Relaxed crystal structures

ZrNb2H4 (I41/a), relaxed in r2SCAN:
{"group": "I4_1/a", "origin": 2, "cell": {"a": 5.735, "c": 8.341}, "sites": [["Zr", "4a", 0, 0.25, 0.125], ["Nb", "8d", 0, 0, 0.5], ["H", "16f", 0.1699, 0.0623, 0.939]]}

Nb4H5 (P-43m), relaxed in r2SCAN:
{"group": "P-43m", "cell": {"a": 4.462}, "sites": [["Nb", "4e", 0.2458, 0.2458, 0.2458], ["H", "1a", 0, 0, 0], ["H", "1b", 0.5, 0.5, 0.5], ["H", "3c", 0, 0.5, 0.5]]}

Zr8H9 (F-43m), relaxed in r2SCAN:
{"group": "F-43m", "cell": {"a": 9.522}, "sites": [["Zr", "16e", 0.1266, 0.1266, 0.1266], ["Zr", "16e", 0.6246, 0.6246, 0.6246], ["H", "4a", 0, 0, 0], ["H", "4c", 0.25, 0.25, 0.25], ["H", "4d", 0.75, 0.75, 0.75], ["H", "24f", 0.2497, 0, 0]]}

Zr8H9 (F-43m), relaxed in PBEsol:
{"group": "F-43m", "cell": {"a": 9.432}, "sites": [["Zr", "16e", 0.1265, 0.1265, 0.1265], ["Zr", "16e", 0.6244, 0.6244, 0.6244], ["H", "4a", 0, 0, 0], ["H", "4c", 0.25, 0.25, 0.25], ["H", "4d", 0.75, 0.75, 0.75], ["H", "24f", 0.2492, 0, 0]]}

ZrNb2H4 (Fd-3m), relaxed in r2SCAN:
{"group": "Fd-3m", "origin": 2, "cell": {"a": 8.312}, "sites": [["Zr", "8a", 0.125, 0.125, 0.125], ["Nb", "16d", 0.5, 0.5, 0.5], ["H", "32e", 0.2649, 0.2649, 0.2649]]}

Zr8H9 (Fm-3m), relaxed in r2SCAN:
{"group": "Fm-3m", "cell": {"a": 9.498}, "sites": [["Zr", "8c", 0.25, 0.25, 0.25], ["Zr", "24e", 0.2591, 0, 0], ["H", "4b", 0.5, 0.5, 0.5], ["H", "32f", 0.1244, 0.1244, 0.1244]]}

Zr7H8 (R-3m), relaxed in r2SCAN:
{"group": "R-3m", "cell": {"a": 3.313, "c": 57.847}, "sites": [["Zr", "3a", 0, 0, 0], ["Zr", "6c", 0, 0, 0.1441], ["Zr", "6c", 0, 0, 0.2835], ["Zr", "6c", 0, 0, 0.4335], ["H", "6c", 0, 0, 0.0364], ["H", "6c", 0, 0, 0.2481], ["H", "6c", 0, 0, 0.3202], ["H", "6c", 0, 0, 0.3961]]}

Zr2H3 (Ia-3d), relaxed in PBEsol:
{"group": "Ia-3d", "cell": {"a": 7.394}, "sites": [["Zr", "16a", 0, 0, 0], ["H", "24d", 0.375, 0, 0.25]]}

Zr3H4 (Fd-3m), relaxed in r2SCAN:
{"group": "Fd-3m", "origin": 2, "cell": {"a": 8.674}, "sites": [["Zr", "8a", 0.125, 0.125, 0.125], ["Zr", "16d", 0.5, 0.5, 0.5], ["H", "32e", 0.2629, 0.2629, 0.2629]]}

Zr6H7 (R3m), relaxed in r2SCAN:
{"group": "R3m", "cell": {"a": 6.133, "c": 14.987}, "sites": [["Zr", "3a", 0, 0, 0.125], ["Zr", "3a", 0, 0, 0.8731], ["Zr", "3a", 0, 0, 0.5024], ["Zr", "9b", 0.5004, 0.4996, 0.0026], ["H", "3a", 0, 0, 0.2627], ["H", "9b", 0.1849, 0.8151, 0.0806], ["H", "9b", 0.8171, 0.1829, 0.9227]]}

Zr6H7 (R3m), relaxed in LDA:
{"group": "R3m", "cell": {"a": 6.024, "c": 14.735}, "sites": [["Zr", "3a", 0, 0, 0.125], ["Zr", "3a", 0, 0, 0.8717], ["Zr", "3a", 0, 0, 0.503], ["Zr", "9b", 0.5005, 0.4995, 0.003], ["H", "3a", 0, 0, 0.2623], ["H", "9b", 0.1835, 0.8165, 0.0814], ["H", "9b", 0.8189, 0.1811, 0.9228]]}

Zr8H9 (R32), relaxed in PBEsol:
{"group": "R32", "cell": {"a": 10.45, "c": 6.301}, "sites": [["Zr", "6c", 0, 0, 0.2475], ["Zr", "18f", 0.4958, -0.0021, 0.2471], ["H", "9d", 0.1291, 0, 0], ["H", "9d", 0.6279, 0, 0], ["H", "9e", 0.8761, 0, 0.5]]}

Zr8H9 (R32), relaxed in r2SCAN:
{"group": "R32", "cell": {"a": 10.519, "c": 6.424}, "sites": [["Zr", "6c", 0, 0, 0.2539], ["Zr", "18f", 0.4993, -0.0006, 0.2458], ["H", "9d", 0.1256, 0, 0], ["H", "9d", 0.6258, 0, 0], ["H", "9e", 0.3766, 0, 0.5]]}
